Relaxed structures: Fm-3m CdF2(111) on P42/mnm MnF2(100)

5 cells of CdF2(111) on 4 of MnF2(100), with [1-21] along [001]; the film is strained by +1.7% and −0.1% in the plane and −0.8% along its normal. The learned potential PET-MAD placed the film on the substrate, for up to three pairs of terminations. DFT then relaxed up to 6 Å on each side of the interface, with the rest of the substrate held and the rest of the film rigid, and the same atoms of each slab alone.

The interface (30 Cd, 124 F and 32 Mn atoms), relaxed in r2SCAN+rVV10:
186
Lattice="-6.5793 0 0 -3.2897 -9.6708 0 0 0 50.4" pbc="T T F"
F -6.579 -8.201 6.762
F -3.29 -8.201 6.762
F -6.579 -3.366 6.762
F -3.29 -3.366 6.762
Mn -8.224 -7.253 7.71
Mn -4.934 -7.253 7.71
Mn -4.934 -2.418 7.71
Mn -1.645 -2.418 7.71
F -6.579 -6.305 8.658
F -3.29 -6.305 8.658
F -6.579 -1.47 8.658
F -3.29 -1.47 8.658
F -8.224 -8.723 9.18
F -4.934 -8.723 9.18
F -4.934 -3.887 9.18
F -1.645 -3.887 9.18
Mn -6.579 -4.835 10.128
Mn -3.29 -4.835 10.128
Mn -3.29 0 10.128
Mn 0 0 10.128
F -8.224 -5.784 11.076
F -4.934 -5.784 11.076
F -4.934 -0.948 11.076
F -1.645 -0.948 11.076
F -6.579 -8.201 11.597
F -3.29 -8.201 11.597
F -6.579 -3.366 11.597
F -3.29 -3.366 11.597
Mn -8.224 -7.253 12.546
Mn -4.934 -7.253 12.546
Mn -4.934 -2.418 12.546
Mn -1.645 -2.418 12.546
F -6.579 -6.305 13.494
F -3.29 -6.305 13.494
F -6.579 -1.47 13.494
F -3.29 -1.47 13.494
F -8.224 -8.723 14.015
F -4.934 -8.723 14.015
F -4.934 -3.887 14.015
F -1.645 -3.887 14.015
Mn -6.579 -4.835 14.963
Mn -3.29 -4.835 14.963
Mn -3.29 0 14.963
Mn 0 0 14.963
F -8.224 -5.784 15.911
F -4.934 -5.784 15.911
F -4.934 -0.948 15.911
F -1.645 -0.948 15.911
F -6.579 -8.201 16.433
F -3.29 -8.201 16.433
F -6.579 -3.366 16.433
F -3.29 -3.366 16.433
Mn -8.224 -7.253 17.381
Mn -4.934 -7.253 17.381
Mn -4.934 -2.418 17.381
Mn -1.645 -2.418 17.381
F -6.579 -6.305 18.329
F -3.29 -6.305 18.329
F -6.579 -1.47 18.329
F -3.29 -1.47 18.329
F -8.224 -8.723 18.851
F -4.934 -8.723 18.851
F -4.934 -3.887 18.851
F -1.645 -3.887 18.851
Mn -6.579 -4.835 19.799
Mn -3.29 -4.835 19.799
Mn -3.29 0 19.799
Mn 0 0 19.799
F -8.226 -5.789 20.744
F -4.932 -5.793 20.733
F -4.935 -0.955 20.738
F -1.646 -0.952 20.743
F -6.585 -8.207 21.271
F -3.292 -8.221 21.288
F -6.577 -3.387 21.285
F -3.291 -3.364 21.255
Mn -4.938 -7.26 22.209
Mn -8.22 -7.246 22.229
Mn -4.933 -2.425 22.213
Mn -1.654 -2.422 22.217
F -6.561 -6.278 23.137
F -3.301 -1.46 23.148
F -6.583 -1.448 23.115
F -3.3 -6.322 23.157
F -8.216 -8.722 23.685
F -5.006 -8.681 23.744
F -4.849 -3.889 23.689
F -1.671 -3.887 23.679
Mn -3.339 -9.661 24.585
Mn -6.541 -4.799 24.599
Mn -3.246 -4.876 24.654
Mn -3.337 -0.03 24.652
F -8.143 -5.866 25.491
F -1.672 -1.067 25.492
F -5.028 -0.926 25.594
F -4.884 -5.734 25.658
F -6.546 -3.365 26.049
F -3.251 -8.282 26.16
F -3.046 -3.801 26.536
F -6.532 -8.829 26.563
Cd -4.926 -7.573 27.397
Cd -1.939 -1.98 27.455
Cd -8.474 -9.597 27.584
Cd -5.118 -3.963 27.572
Cd -8.344 -5.581 27.67
F -6.245 -5.892 27.909
F -4.147 -1.89 28.108
F -0.807 -0.146 28.15
F -3.819 -5.769 28.321
F -7.44 -3.622 28.423
F -8.197 -7.655 28.475
F -5.224 -7.782 29.663
F -5.133 -3.828 29.823
F -2.005 -1.813 29.82
F -5.213 -0.089 29.876
F -8.436 -5.65 30.058
Cd -4.132 -9.636 30.564
Cd -7.39 -7.672 30.585
Cd -4.075 -5.785 30.613
Cd -4.106 -1.901 30.619
Cd -7.367 -3.789 30.662
F -3.039 -7.728 31.331
F -6.306 -9.571 31.37
F -6.207 -5.795 31.363
F -3.022 -3.778 31.398
F -6.331 -1.911 31.371
F -4.081 -9.622 32.911
F -7.37 -7.688 32.911
F -4.081 -5.754 32.911
F -7.37 -3.82 32.911
F -4.081 -1.886 32.911
Cd -6.277 -9.623 33.674
Cd -2.988 -7.689 33.674
Cd -6.277 -5.755 33.674
Cd -2.988 -3.82 33.674
Cd -6.277 -1.886 33.674
F -8.473 -9.623 34.44
F -5.183 -7.689 34.44
F -8.473 -5.754 34.44
F -5.183 -3.82 34.44
F -1.894 -1.886 34.44
F -6.274 -9.622 35.99
F -2.984 -7.688 35.99
F -6.274 -5.754 35.99
F -2.984 -3.82 35.99
F -6.274 -1.886 35.99
Cd -8.47 -9.623 36.754
Cd -5.181 -7.689 36.754
Cd -8.47 -5.755 36.754
Cd -5.181 -3.82 36.754
Cd -1.891 -1.886 36.754
F -4.087 -9.623 37.519
F -7.376 -7.689 37.519
F -4.087 -5.754 37.519
F -7.376 -3.82 37.519
F -4.087 -1.886 37.519
F -8.452 -9.626 39.053
F -5.163 -7.692 39.053
F -8.452 -5.757 39.053
F -5.163 -3.823 39.053
F -1.873 -1.889 39.053
Cd -4.066 -9.626 39.823
Cd -7.356 -7.691 39.823
Cd -4.066 -5.757 39.823
Cd -7.356 -3.823 39.823
Cd -4.066 -1.889 39.823
F -6.259 -9.624 40.572
F -2.969 -7.69 40.572
F -6.259 -5.756 40.572
F -2.969 -3.822 40.572
F -6.259 -1.888 40.572
F -4.049 -9.622 42.114
F -7.339 -7.688 42.114
F -4.049 -5.754 42.114
F -7.339 -3.819 42.114
F -4.049 -1.885 42.114
Cd -6.239 -9.622 42.895
Cd -2.95 -7.688 42.895
Cd -6.239 -5.754 42.895
Cd -2.95 -3.82 42.895
Cd -6.239 -1.886 42.895
F -8.423 -9.621 43.657
F -5.133 -7.687 43.657
F -8.423 -5.753 43.657
F -5.133 -3.819 43.657
F -1.843 -1.885 43.657

The strained slab of Fm-3m CdF2(111) alone (30 Cd and 60 F atoms), relaxed in r2SCAN+rVV10:
90
Lattice="-6.5793 0 0 -3.2897 -9.6708 0 0 0 30.24" pbc="T T F"
F -6.325 -9.636 6.694
F -3.035 -7.702 6.693
F -6.325 -5.767 6.693
F -3.035 -3.834 6.692
F -6.325 -1.899 6.693
Cd -8.507 -9.636 7.453
Cd -5.217 -7.702 7.454
Cd -8.507 -5.768 7.453
Cd -5.217 -3.834 7.453
Cd -1.928 -1.9 7.454
F -4.122 -9.636 8.21
F -7.411 -7.702 8.211
F -4.122 -5.768 8.211
F -7.411 -3.834 8.21
F -4.122 -1.899 8.211
F -8.49 -9.638 9.757
F -5.2 -7.703 9.757
F -8.49 -5.769 9.757
F -5.2 -3.835 9.757
F -1.91 -1.901 9.758
Cd -4.104 -9.637 10.516
Cd -7.394 -7.704 10.517
Cd -4.104 -5.769 10.517
Cd -7.394 -3.835 10.516
Cd -4.104 -1.901 10.517
F -6.298 -9.638 11.276
F -3.009 -7.703 11.276
F -6.298 -5.77 11.276
F -3.008 -3.835 11.276
F -6.298 -1.901 11.276
F -4.084 -9.638 12.817
F -7.373 -7.704 12.817
F -4.084 -5.769 12.817
F -7.373 -3.835 12.817
F -4.084 -1.901 12.817
Cd -6.28 -9.638 13.581
Cd -2.991 -7.704 13.581
Cd -6.28 -5.77 13.581
Cd -2.991 -3.836 13.581
Cd -6.28 -1.902 13.581
F -8.476 -9.638 14.346
F -5.186 -7.704 14.346
F -8.476 -5.77 14.346
F -5.186 -3.836 14.346
F -1.897 -1.901 14.346
F -6.277 -9.638 15.896
F -2.987 -7.704 15.896
F -6.277 -5.769 15.896
F -2.987 -3.835 15.896
F -6.277 -1.901 15.896
Cd -8.473 -9.638 16.66
Cd -5.184 -7.704 16.66
Cd -8.473 -5.77 16.66
Cd -5.184 -3.836 16.66
Cd -1.894 -1.902 16.66
F -4.09 -9.638 17.425
F -7.379 -7.704 17.425
F -4.09 -5.77 17.425
F -7.379 -3.836 17.425
F -4.09 -1.901 17.425
F -8.455 -9.641 18.959
F -5.166 -7.707 18.959
F -8.455 -5.773 18.959
F -5.165 -3.839 18.959
F -1.876 -1.905 18.959
Cd -4.069 -9.641 19.729
Cd -7.359 -7.707 19.729
Cd -4.069 -5.773 19.729
Cd -7.359 -3.838 19.729
Cd -4.069 -1.904 19.729
F -6.262 -9.64 20.478
F -2.972 -7.705 20.478
F -6.262 -5.771 20.478
F -2.972 -3.837 20.478
F -6.262 -1.903 20.478
F -4.052 -9.637 22.02
F -7.342 -7.703 22.02
F -4.052 -5.769 22.02
F -7.342 -3.835 22.02
F -4.052 -1.901 22.02
Cd -6.242 -9.638 22.801
Cd -2.953 -7.704 22.801
Cd -6.242 -5.769 22.801
Cd -2.953 -3.835 22.801
Cd -6.242 -1.901 22.801
F -8.425 -9.637 23.563
F -5.136 -7.703 23.563
F -8.425 -5.768 23.563
F -5.136 -3.834 23.563
F -1.846 -1.9 23.563
